Relaxed crystal structures

Li8BiSb2 (Immm), relaxed in r2SCAN+rVV10:
{"group": "Immm", "cell": {"a": 4.584, "b": 6.655, "c": 13.78}, "sites": [["Li", "4g", 0, 0.2822, 0], ["Li", "4i", 0, 0, 0.1691], ["Li", "8l", 0, 0.2303, 0.3417], ["Bi", "2b", 0, 0.5, 0.5], ["Sb", "4j", 0.5, 0, 0.3216]]}

Pr4SbTe3 (I4/mmm), relaxed in r2SCAN+rVV10:
{"group": "I4/mmm", "cell": {"a": 6.391, "c": 12.803}, "sites": [["Pr", "4c", 0, 0.5, 0], ["Pr", "4e", 0, 0, 0.2429], ["Sb", "2a", 0, 0, 0], ["Te", "2b", 0, 0, 0.5], ["Te", "4d", 0, 0.5, 0.25]]}

Y2CuSb4 (P-4m2), relaxed in r2SCAN+rVV10:
{"group": "P-4m2", "cell": {"a": 4.305, "c": 9.433}, "sites": [["Y", "2g", 0, 0.5, 0.2367], ["Cu", "1a", 0, 0, 0], ["Sb", "1c", 0.5, 0.5, 0.5], ["Sb", "1d", 0, 0, 0.5], ["Sb", "2g", 0, 0.5, 0.8591]]}

Y2CuSb4 (P4/nmm), relaxed in r2SCAN+rVV10:
{"group": "P4/nmm", "origin": 2, "cell": {"a": 4.231, "c": 19.255}, "sites": [["Cu", "2a", 0.75, 0.25, 0], ["Y", "2c", 0.25, 0.25, 0.1315], ["Y", "2c", 0.25, 0.25, 0.6107], ["Sb", "2c", 0.25, 0.25, 0.918], ["Sb", "2c", 0.25, 0.25, 0.4444], ["Sb", "4f", 0.75, 0.25, 0.2605]]}

Y2CuSb4 (C2/m), relaxed in r2SCAN+rVV10:
{"group": "C2/m", "cell": {"a": 6.018, "b": 6.081, "c": 18.933, "beta": 94.55}, "sites": [["Cu", "4g", 0, 0.2498, 0], ["Y", "4i", 0.2828, 0, 0.1316], ["Y", "4i", 0.1726, 0, 0.6062], ["Sb", "4i", 0.2295, 0, 0.9175], ["Sb", "4i", 0.3456, 0, 0.44], ["Sb", "8j", 0.064, 0.2485, 0.2621]]}

Y2CuSb4 (P-4m2), relaxed in r2SCAN:
{"group": "P-4m2", "cell": {"a": 4.314, "c": 9.516}, "sites": [["Y", "2g", 0, 0.5, 0.2368], ["Cu", "1a", 0, 0, 0], ["Sb", "1c", 0.5, 0.5, 0.5], ["Sb", "1d", 0, 0, 0.5], ["Sb", "2g", 0, 0.5, 0.8593]]}
